Relaxed structures from a DFT study of N on O's site next to a vacancy of O in HfO2 (Pca21); on the O site with 3 Hf at a mean 2.10 Å and the O site with 4 Hf at a mean 2.18 Å

They can include metastable forms, forms that only their symmetry keeps from distorting, and reference structures, such as a clean host or a free molecule. Many lattices were held, and may come from another functional. Learned potentials proposed many of the starting structures, and made any amorphous part.

A supercell with the defect (48 Hf, 1 N and 94 O atoms, net moment 1 μB), relaxed in HSE06:
143
Lattice="-5.2461 -10.0602 5.0588 -5.2461 5.0301 -10.1176 5.2461 -5.0301 -10.1176" pbc="T T T"
Hf -0.123 -1.122 -17.645
O -1.415 -4.842 -16.436
O -1.459 0.164 -16.421
O -0.709 -2.167 -15.865
Hf -2.455 -6.214 -15.162
Hf 0.175 -3.852 -15.162
Hf -2.47 -1.198 -15.162
O -3.84 -5.21 -13.913
O -1.215 -4.847 -13.909
O -3.845 -0.193 -13.905
O -1.236 0.156 -13.89
O -4.502 -7.879 -13.398
O -4.539 -2.863 -13.36
O -1.923 -7.188 -13.346
O 0.694 -2.88 -13.338
O -1.922 -2.182 -13.349
Hf -2.789 -8.974 -12.728
Hf -5.401 -6.227 -12.651
Hf -0.184 -6.208 -12.639
Hf -2.796 -3.861 -12.645
Hf 2.453 -3.85 -12.642
Hf -0.172 -1.191 -12.617
Hf -2.807 1.164 -12.637
N -3.99 -10.082 -11.372
O -1.354 -9.83 -11.413
O -3.988 -5.272 -11.366
O 1.214 -5.226 -11.374
O -1.384 -4.811 -11.376
O 3.84 -4.842 -11.377
O -4.036 -0.191 -11.373
O -1.415 0.185 -11.375
O -5.888 -7.225 -10.857
O -0.785 -7.212 -10.831
O -3.326 -2.874 -10.83
O 1.921 -2.858 -10.828
O -5.954 -2.177 -10.834
O -0.703 -2.163 -10.808
O -3.334 2.165 -10.844
Hf -2.488 -11.161 -10.155
Hf -5.144 -8.95 -10.076
Hf 0.175 -8.89 -10.123
Hf 2.811 -6.21 -10.091
Hf -2.406 -6.113 -10.078
Hf -5.065 -3.855 -10.112
Hf 0.2 -3.848 -10.113
Hf -2.453 -1.17 -10.102
Hf -5.075 1.183 -10.096
O -1.237 -9.859 -8.871
O -6.449 -4.854 -8.864
O -1.213 -4.841 -8.857
O -6.463 0.185 -8.851
O -1.212 0.185 -8.851
O -3.861 -10.269 -8.799
O -3.831 -5.193 -8.84
O 1.411 -5.216 -8.846
O 4.05 -4.833 -8.836
O -3.837 -0.177 -8.845
O -4.505 -7.866 -8.353
O -1.928 -12.226 -8.301
O 0.697 -7.888 -8.308
O -7.143 -7.222 -8.326
O -1.921 -7.188 -8.311
O 3.326 -7.204 -8.303
O 0.708 -2.859 -8.298
O -4.546 -2.849 -8.305
O -7.164 -2.169 -8.307
O -1.92 -2.166 -8.296
O -4.539 2.187 -8.297
Hf -0.196 -11.236 -7.598
Hf -2.803 -8.883 -7.586
Hf 2.449 -8.884 -7.586
Hf -5.409 -6.205 -7.591
Hf -0.172 -6.212 -7.57
Hf -8.046 -3.859 -7.596
Hf 2.45 -3.86 -7.579
Hf -2.805 -3.835 -7.561
Hf -5.426 -1.165 -7.574
Hf -0.172 -1.169 -7.579
Hf -2.806 1.194 -7.574
O -9.277 -5.219 -6.356
O 1.206 -10.256 -6.328
O -4.035 -10.243 -6.303
O -1.409 -9.87 -6.331
O -4.035 -5.213 -6.321
O 1.196 -5.215 -6.315
O -6.651 -4.847 -6.344
O -1.416 -4.841 -6.324
O -4.033 -0.18 -6.319
O -1.406 0.196 -6.323
O -0.707 -12.229 -5.782
O -3.332 -7.883 -5.785
O 1.907 -7.898 -5.779
O -5.947 -7.214 -5.801
O -0.708 -7.205 -5.775
O -8.567 -2.872 -5.785
O -3.333 -2.851 -5.771
O 1.931 -2.858 -5.773
O -5.953 -2.171 -5.772
O -0.706 -2.169 -5.777
O -3.338 2.188 -5.775
Hf 0.172 -13.921 -5.073
Hf -2.442 -11.229 -5.051
Hf 0.17 -8.899 -5.058
Hf -7.684 -6.22 -5.089
Hf -2.449 -6.205 -5.052
Hf -5.07 -3.852 -5.055
Hf 0.172 -3.853 -5.051
Hf -2.447 -1.16 -5.052
Hf -5.071 -8.892 -5.045
O -9.081 -5.24 -3.863
O -3.831 -10.25 -3.79
O -1.212 -9.88 -3.798
O -3.835 -5.214 -3.796
O -6.46 -4.861 -3.823
O -1.213 -4.843 -3.795
O -3.834 -0.19 -3.793
O -1.21 0.188 -3.796
O -7.154 -7.199 -3.266
O -1.918 -2.173 -3.255
O -1.907 -12.235 -3.244
O -4.53 -7.891 -3.247
O -1.915 -7.203 -3.247
O -4.547 -2.864 -3.242
O 0.711 -2.858 -3.249
Hf -2.79 -8.894 -2.521
Hf -5.409 -6.208 -2.523
Hf -0.177 -6.205 -2.52
Hf -2.796 -3.855 -2.523
Hf -0.177 -1.175 -2.531
O -4.026 -10.243 -1.27
O -1.385 -9.883 -1.269
O -4.013 -5.224 -1.268
O -1.407 -4.84 -1.263
O -3.327 -7.891 -0.718
O -5.963 -7.187 -0.733
O -3.35 -2.847 -0.723
O -0.711 -2.178 -0.73
Hf -2.433 -11.236 0.001
Hf -5.078 -8.872 -0.003
Hf -2.448 -6.202 0.006
O -3.826 -10.251 1.244
O -3.849 -5.214 1.255
O -4.543 -7.889 1.805
